Relaxed surfaces of AlSi17Ti6Fe24 (Immm)

Miller indices refer to the conventional cell with roughly a = 5.6 Å, b = 16.7 Å, c = 11.1 Å. A slab's termination, or an adsorbate's site, needn't be the most stable one. Unless it was free, the lattice is the bulk crystal's, which may come from another functional.

A (130) slab (3 Al, 72 Fe, 51 Si and 18 Ti atoms), relaxed in r2SCAN with the first 48 atoms held:
144
Lattice="11.1388 0 0 -5.5694 11.7821 0 0 0 24.5479" pbc="T T F"
Fe 4.236 0.001 11.302
Fe 6.903 0.001 11.302
Si 0 1.982 11.285
Si 2.784 1.964 11.303
Si 5.569 1.962 11.304
Si 8.355 1.964 11.303
Fe -1.362 3.925 11.329
Fe 1.362 3.925 11.329
Fe 4.238 3.927 11.304
Fe 6.901 3.927 11.304
Si -2.783 5.891 11.303
Si 0 5.891 11.303
Si 2.783 5.891 11.303
Si 5.569 5.891 11.303
Fe -1.362 7.856 11.277
Fe 1.362 7.856 11.277
Fe 4.238 7.855 11.302
Fe 6.901 7.855 11.302
Si -2.784 9.818 11.303
Si 0 9.8 11.322
Si 2.784 9.818 11.303
Si 5.569 9.819 11.302
Fe -4.236 11.78 11.304
Fe 4.236 11.78 11.304
Si 0 0.002 13.264
Ti 2.78 0.003 13.263
Ti 8.359 0.003 13.263
Fe 1.334 1.962 13.268
Fe 4.236 1.964 13.266
Fe 6.903 1.964 13.266
Fe 9.805 1.962 13.268
Si 0 3.928 13.266
Ti 2.789 3.923 13.271
Si 5.569 3.924 13.27
Ti 8.35 3.923 13.271
Fe -1.362 5.865 13.269
Fe 1.362 5.865 13.269
Fe 4.238 5.89 13.267
Fe 6.901 5.89 13.267
Ti -2.794 7.854 13.267
Al 0 7.854 13.267
Ti 2.794 7.854 13.267
Si 5.569 7.854 13.267
Fe -4.238 9.819 13.267
Fe -1.362 9.844 13.265
Fe 1.362 9.844 13.265
Fe 4.238 9.819 13.267
Si 0 11.781 13.268
Si 5.569 1.958 7.331
Fe -1.401 3.925 7.338
Fe 1.401 3.925 7.338
Si 5.569 5.897 7.33
Si 0 9.811 7.335
Si 5.569 9.827 7.334
Fe 1.347 0.005 7.39
Fe 9.792 0.005 7.39
Si 0 1.988 7.374
Si 2.809 1.958 7.422
Si 8.33 1.958 7.422
Fe 4.234 3.927 7.396
Fe 6.904 3.927 7.396
Si 0 5.863 7.375
Si 2.807 5.896 7.422
Si 8.332 5.896 7.422
Fe -1.345 7.849 7.387
Fe 1.345 7.849 7.387
Fe 4.229 7.862 7.393
Fe 6.909 7.862 7.393
Si -2.782 9.819 7.424
Si 2.782 9.819 7.424
Fe -1.341 11.776 7.396
Fe 1.341 11.776 7.396
Si 0 0.001 9.314
Al 0 3.928 9.307
Ti 2.796 3.927 9.314
Si 5.569 3.927 9.319
Ti 8.343 3.927 9.314
Ti -2.789 7.858 9.314
Si 0 7.852 9.316
Ti 2.789 7.858 9.314
Si 5.569 7.859 9.315
Ti -2.78 11.777 9.318
Si 0 11.776 9.319
Ti 2.78 11.777 9.318
Fe 1.359 1.937 9.359
Fe 9.78 1.937 9.359
Fe 4.243 1.96 9.365
Fe 6.895 1.96 9.365
Fe -1.359 5.913 9.357
Fe 1.359 5.913 9.357
Fe 4.244 5.894 9.363
Fe 6.895 5.894 9.363
Fe -4.24 9.823 9.362
Fe -1.329 9.817 9.361
Fe 1.329 9.817 9.361
Fe 4.24 9.823 9.362
Si 0 5.914 15.145
Fe 1.345 0 15.228
Fe 4.202 0.001 15.238
Fe 6.937 0.001 15.238
Fe 9.794 0 15.228
Si 5.569 1.942 15.198
Si 0 1.966 15.159
Fe -1.352 3.928 15.233
Fe 1.352 3.928 15.233
Fe 4.219 3.926 15.228
Fe 6.92 3.926 15.228
Si 5.569 5.887 15.162
Fe 4.222 7.851 15.233
Fe 6.917 7.851 15.233
Si 0 9.818 15.175
Si 5.569 9.815 15.156
Si 2.782 1.966 15.266
Si 8.356 1.966 15.266
Si 2.785 5.888 15.266
Si 8.354 5.888 15.266
Fe -1.384 7.854 15.262
Fe 1.384 7.854 15.262
Si -2.787 9.817 15.266
Si 2.787 9.817 15.266
Fe 1.267 1.967 17.061
Fe 4.254 2.018 17.08
Fe 6.885 2.018 17.08
Fe 9.872 1.967 17.061
Fe -1.268 5.883 17.063
Fe 1.268 5.883 17.063
Fe 4.298 5.888 17.063
Fe 6.841 5.888 17.063
Fe -4.309 9.814 17.06
Fe -1.302 9.777 17.081
Fe 1.302 9.777 17.081
Fe 4.309 9.814 17.06
Si 0 0.003 17.314
Si 0 3.926 17.302
Ti 2.775 3.936 17.298
Si 5.569 3.934 17.305
Ti 8.364 3.936 17.298
Si 0 7.845 17.316
Si 5.569 7.846 17.309
Ti -2.79 7.852 17.304
Ti 2.79 7.852 17.304
Ti -2.823 11.777 17.284
Ti 2.823 11.777 17.284
Al 5.569 0.012 17.43

A (011) slab (2 Al, 48 Fe, 34 Si and 12 Ti atoms), relaxed in r2SCAN with the first 50 atoms held:
96
Lattice="5.554 0 0 2.777 10.0215 0 0 0 32.79" pbc="T T F"
Fe 1.405 1.928 11.965
Fe 4.149 1.928 11.965
Al 0 0 12.315
Si 2.777 0 12.315
Fe 4.182 8.094 12.665
Fe 6.926 8.094 12.665
Si 2.777 6.166 13.086
Ti 5.554 6.158 13.087
Fe 1.389 4.206 13.522
Fe 4.165 4.206 13.522
Si 5.554 2.287 13.843
Si 2.777 2.307 13.857
Fe 1.405 0.414 14.23
Fe 4.149 0.414 14.23
Ti 2.777 8.469 14.637
Si 5.554 8.475 14.628
Fe 4.166 6.511 15.066
Fe 6.942 6.511 15.066
Si 2.777 4.616 15.401
Si 5.554 4.614 15.399
Fe 1.389 2.723 15.739
Fe 4.165 2.723 15.739
Ti 2.777 0.763 16.18
Si 5.554 0.761 16.172
Fe 4.166 8.821 16.61
Fe 6.942 8.821 16.61
Si 2.777 6.926 16.945
Si 5.554 6.926 16.945
Fe 4.166 5.031 17.279
Fe 6.942 5.031 17.279
Si 2.777 3.07 17.717
Ti 5.554 3.068 17.71
Fe 1.388 1.108 18.15
Fe 4.166 1.108 18.15
Si 2.777 9.236 18.489
Si 5.554 9.239 18.49
Fe 4.166 7.342 18.824
Fe 6.942 7.342 18.824
Ti 2.777 5.384 19.252
Si 5.554 5.378 19.261
Fe 1.372 3.418 19.66
Fe 4.182 3.418 19.66
Si 2.777 1.544 20.046
Si 5.554 1.524 20.032
Fe 4.165 9.647 20.367
Fe 6.943 9.647 20.367
Si 2.777 7.687 20.804
Ti 5.554 7.694 20.802
Fe 4.182 5.759 21.225
Fe 6.926 5.759 21.225
Fe 4.169 5.047 7.515
Fe 6.939 5.047 7.515
Si 2.777 3.145 7.72
Si 5.554 3.153 7.736
Fe 1.392 1.266 8.079
Fe 4.162 1.266 8.079
Ti 5.554 9.203 8.352
Si 2.777 9.318 8.393
Fe 4.052 7.272 8.88
Fe 7.056 7.272 8.88
Si 2.777 5.354 9.28
Si 5.554 5.453 9.259
Fe 1.38 3.53 9.638
Fe 4.174 3.53 9.638
Si 2.777 1.558 9.969
Ti 5.554 1.553 9.976
Fe 4.202 9.6 10.365
Fe 6.906 9.6 10.365
Si 5.554 7.703 10.695
Si 2.777 7.759 10.788
Fe 4.169 5.833 11.133
Fe 6.939 5.833 11.133
Ti 2.777 3.86 11.561
Si 5.554 3.852 11.555
Al 2.777 3.829 21.596
Si 5.554 3.825 21.581
Fe 1.387 1.919 21.957
Fe 4.167 1.919 21.957
Ti 2.777 9.986 22.354
Si 5.554 9.999 22.379
Fe 4.164 8.028 22.727
Fe 6.944 8.028 22.727
Si 2.777 6.134 23.072
Si 5.554 6.167 23.117
Fe 1.344 4.243 23.518
Fe 4.21 4.243 23.518
Si 5.554 2.214 23.914
Ti 2.777 2.288 24.075
Fe 1.38 0.286 24.26
Fe 4.174 0.286 24.26
Si 2.777 8.472 24.665
Si 5.554 8.466 24.656
Fe 4.151 6.576 24.919
Fe 6.957 6.576 24.919
Si 2.777 4.789 25.344
Ti 5.554 4.641 25.425

A (112) slab (3 Al, 72 Fe, 51 Si and 18 Ti atoms), relaxed in r2SCAN with the first 52 atoms held:
144
Lattice="10.3991 0 0 1.4673 12.9492 0 0 0 26.1025" pbc="T T F"
Fe 2.941 4.454 11.096
Fe 8.871 10.927 11.097
Fe 5.234 1.157 11.178
Fe 11.17 7.634 11.178
Ti 2.981 2.039 11.458
Si 0.721 5.261 11.462
Ti 8.91 8.518 11.452
Si 6.676 11.751 11.456
Fe 0.75 2.904 11.738
Fe 6.647 9.395 11.733
Fe 8.939 6.135 11.803
Fe 4.479 12.573 11.818
Si 0.749 0.505 12.093
Al 8.916 3.741 12.094
Si 6.684 6.978 12.096
Si 4.45 10.216 12.094
Fe 8.893 1.348 12.385
Fe 6.683 4.578 12.45
Fe 4.421 7.859 12.371
Fe 2.253 11.037 12.456
Si 6.712 2.221 12.726
Ti 4.452 5.443 12.73
Si 2.224 8.68 12.732
Ti 10.39 11.913 12.736
Fe 2.199 6.325 13.01
Fe 8.13 12.798 13.011
Fe 4.492 3.028 13.092
Fe 10.428 9.504 13.091
Si 4.469 0.674 13.369
Si 2.233 3.909 13.37
Si 10.398 7.146 13.37
Si 8.167 10.383 13.371
Fe 5.905 11.266 13.647
Fe 2.271 1.493 13.73
Fe 10.399 4.798 13.675
Fe 8.207 7.983 13.693
Ti 10.412 2.37 14.014
Si 8.174 5.612 14.008
Ti 5.936 8.854 14.002
Si 3.709 12.086 14.008
Fe 8.142 3.241 14.322
Fe 5.95 6.426 14.34
Fe 3.679 9.73 14.285
Fe 1.512 12.907 14.369
Si 8.182 0.84 14.645
Si 5.951 4.078 14.646
Si 3.717 7.314 14.646
Si 1.48 10.55 14.647
Fe 5.921 1.719 14.925
Fe 1.457 8.195 14.924
Fe 3.751 4.899 15.006
Fe 9.687 11.375 15.005
Si 2.177 1.335 7.59
Ti 10.363 4.816 7.636
Si 8.108 7.814 7.586
Ti 5.909 11.278 7.65
Fe 2.361 3.596 7.664
Fe 8.302 10.064 7.665
Fe 8.086 5.592 8.026
Fe 3.703 12.048 8.024
Fe 10.4 2.424 8.077
Fe 5.924 8.836 8.099
Al 11.843 12.928 8.117
Si 8.135 3.239 8.232
Si 5.933 6.469 8.242
Si 3.68 9.701 8.24
Fe 5.904 4.134 8.597
Fe 1.453 10.527 8.611
Fe 8.227 0.925 8.673
Fe 3.821 7.383 8.678
Ti 5.914 1.672 8.778
Si 3.734 5.072 8.831
Ti 1.456 8.126 8.787
Si 9.681 11.55 8.825
Fe 3.647 2.622 9.178
Fe 9.583 9.092 9.179
Fe 1.486 5.751 9.257
Fe 7.419 12.218 9.259
Si 3.717 0.191 9.508
Si 9.638 6.665 9.497
Si 1.406 3.407 9.617
Si 7.336 9.876 9.609
Fe 1.471 1.043 9.875
Fe 9.68 4.267 9.857
Fe 7.388 7.519 9.871
Fe 5.211 10.723 9.9
Si 9.649 1.876 10.198
Ti 7.393 5.107 10.188
Si 5.185 8.352 10.215
Ti 2.933 11.577 10.181
Fe 7.398 2.673 10.514
Fe 5.153 5.997 10.494
Fe 2.962 9.157 10.545
Fe 11.091 12.459 10.499
Si 7.43 0.335 10.785
Si 5.193 3.571 10.788
Si 2.959 6.808 10.783
Si 11.129 10.043 10.794
Si 3.734 2.549 15.263
Ti 1.493 5.775 15.294
Si 9.644 9.008 15.273
Ti 7.421 12.254 15.29
Fe 3.689 0.186 15.576
Fe 1.533 3.367 15.603
Fe 9.654 6.649 15.58
Fe 7.461 9.879 15.593
Si 9.67 4.242 15.935
Si 5.203 10.72 15.933
Si 1.515 1.04 15.952
Al 7.449 7.508 15.951
Fe 9.699 1.839 16.23
Fe 7.451 5.117 16.203
Fe 5.195 8.333 16.227
Fe 2.986 11.627 16.191
Si 5.257 5.984 16.475
Si 11.165 12.437 16.476
Ti 7.393 2.696 16.669
Ti 2.922 9.173 16.664
Fe 7.461 0.295 16.9
Fe 5.136 3.584 16.882
Fe 2.998 6.764 16.905
Fe 11.076 10.056 16.875
Si 5.232 1.166 17.196
Si 11.171 7.635 17.2
Si 2.988 4.469 17.252
Si 8.933 10.967 17.258
Fe 3.029 2.118 17.396
Fe 8.998 8.629 17.438
Fe 0.782 5.23 17.485
Fe 6.712 11.711 17.481
Si 0.808 2.854 17.806
Si 6.743 9.312 17.785
Ti 8.95 6.191 17.929
Ti 4.478 12.667 17.915
Fe 0.673 0.51 18.043
Fe 9.004 3.713 18.093
Fe 6.579 6.978 18.107
Fe 4.532 10.196 18.088
Si 8.855 1.384 18.42
Si 6.77 4.604 18.4
Si 4.378 7.861 18.42
Si 2.307 11.076 18.396
Fe 4.633 5.562 18.546
Fe 10.594 12.054 18.557

A (121) slab (3 Al, 72 Fe, 51 Si and 18 Ti atoms), relaxed in r2SCAN with the first 62 atoms held:
144
Lattice="10.3991 0 0 -4.4824 11.6115 0 0 0 28.5292" pbc="T T F"
Fe 6.717 0.522 11.62
Fe 4.479 6.329 11.618
Si 3.687 4.08 11.788
Si 1.47 9.895 11.772
Fe 2.966 1.822 11.918
Fe 0.697 7.656 11.929
Ti -0.013 5.332 12.127
Si -2.251 11.132 12.129
Fe -0.75 3.002 12.317
Fe -2.955 8.8 12.332
Si 8.917 0.756 12.485
Si 6.673 6.561 12.487
Fe 5.907 4.322 12.641
Fe 3.663 10.127 12.642
Si 5.199 1.993 12.841
Ti 2.96 7.803 12.837
Fe 2.257 5.507 13.034
Fe 0.013 11.273 13.042
Al 1.483 3.229 13.197
Si -0.758 9.035 13.197
Fe 0.709 0.951 13.361
Fe -1.529 6.797 13.353
Si 8.167 4.465 13.553
Ti 5.923 10.267 13.557
Fe 7.459 2.136 13.754
Fe 5.22 7.943 13.752
Si 4.448 5.702 13.91
Si 2.21 11.509 13.908
Fe 3.716 3.456 14.078
Fe 1.439 9.27 14.062
Ti 2.98 1.126 14.268
Si 0.734 6.938 14.265
Fe 0.001 4.636 14.477
Fe -2.214 10.414 14.466
Si -0.721 2.378 14.607
Si -2.986 8.175 14.622
Fe 8.887 0.129 14.776
Fe 6.648 5.936 14.774
Ti 5.948 3.605 14.975
Si 3.7 9.412 14.976
Fe 2.99 7.102 15.142
Fe 5.237 1.277 15.177
Si 2.225 4.844 15.332
Si -0.017 10.649 15.332
Fe 1.46 2.585 15.521
Fe -0.788 8.41 15.486
Si 0.749 0.275 15.687
Ti -1.498 6.082 15.688
Fe 8.2 3.751 15.889
Fe 5.962 9.558 15.887
Si 7.436 1.513 16.041
Si 5.17 7.309 16.056
Fe 4.449 5.051 16.186
Fe 2.181 10.885 16.197
Si 3.715 2.75 16.398
Ti 1.47 8.561 16.395
Fe 3.011 0.417 16.601
Fe 0.733 6.231 16.585
Si 0.001 3.985 16.754
Si -2.243 9.79 16.755
Fe 9.629 1.744 16.911
Fe 7.39 7.551 16.909
Si 2.09 0.807 7.565
Fe 3.13 2.84 7.584
Fe -2.846 10.135 7.77
Si 6.682 7.896 7.983
Si 5.239 3.423 8.222
Fe 6.098 5.619 8.169
Fe 4.423 1.063 8.44
Ti 1.475 4.624 8.578
Si -0.724 10.337 8.656
Fe -1.437 8.005 8.838
Al 5.882 11.601 8.76
Fe 0.778 2.294 8.883
Si -2.174 5.747 8.929
Fe 7.384 3.498 9.121
Ti 4.39 7 9.188
Fe 5.19 9.309 9.152
Si 6.647 1.226 9.324
Fe 3.698 4.699 9.508
Fe 1.497 10.491 9.517
Si 0.803 8.212 9.568
Si 2.939 2.456 9.719
Fe -0.053 6.043 9.811
Fe 2.223 0.213 9.862
Si -0.77 3.71 9.968
Ti -2.982 9.508 9.99
Fe 8.918 1.414 10.14
Fe 6.67 7.167 10.247
Si 5.928 4.932 10.341
Si 3.717 10.757 10.298
Fe 5.16 2.694 10.542
Fe 2.937 8.537 10.485
Ti 4.479 0.347 10.694
Si 2.217 6.226 10.665
Fe 1.497 3.918 10.853
Fe -0.721 9.643 10.948
Si 0.733 1.61 11.073
Si -1.514 7.422 11.071
Fe 8.121 5.168 11.239
Fe 5.889 10.989 11.245
Ti 7.425 2.844 11.397
Si 5.179 8.655 11.402
Si 6.672 5.233 17.136
Ti 4.443 11.032 17.119
Fe 5.967 2.9 17.295
Fe 3.737 8.746 17.265
Si 5.216 0.663 17.406
Al 2.971 6.457 17.475
Fe 2.215 4.182 17.601
Fe -0.045 10.03 17.626
Si -0.783 7.728 17.826
Ti 1.488 1.858 17.963
Fe -1.478 5.401 17.993
Si 8.19 3.117 18.062
Fe -3.712 11.144 18.067
Si 5.917 8.938 18.231
Fe 7.403 0.884 18.323
Fe 5.208 6.703 18.332
Si 2.193 10.179 18.531
Fe 3.785 2.027 18.745
Ti 4.51 4.385 18.71
Fe 1.437 7.919 18.69
Si 0.766 5.627 18.773
Fe -2.265 9.207 18.913
Si -1.54 11.444 18.986
Fe -0.052 3.361 19.08
Si 9.656 1.026 19.234
Fe 6.85 4.42 19.34
Ti 7.388 6.847 19.354
Fe 4.395 10.381 19.403
Si 3.732 8.044 19.489
Fe 5.219 0.098 19.598
Si 5.916 2.324 19.723
Fe 2.821 5.922 19.807
Si 2.206 3.583 19.869
Fe -0.699 6.956 20.002
Ti -0.053 9.366 20.031
Fe 8.208 2.61 20.22
Si -1.491 4.839 20.407
Ti 7.4 0.29 20.618
Fe 2.284 9.344 20.68
Fe 0.743 5.067 20.928
Si 1.313 7.295 21.045
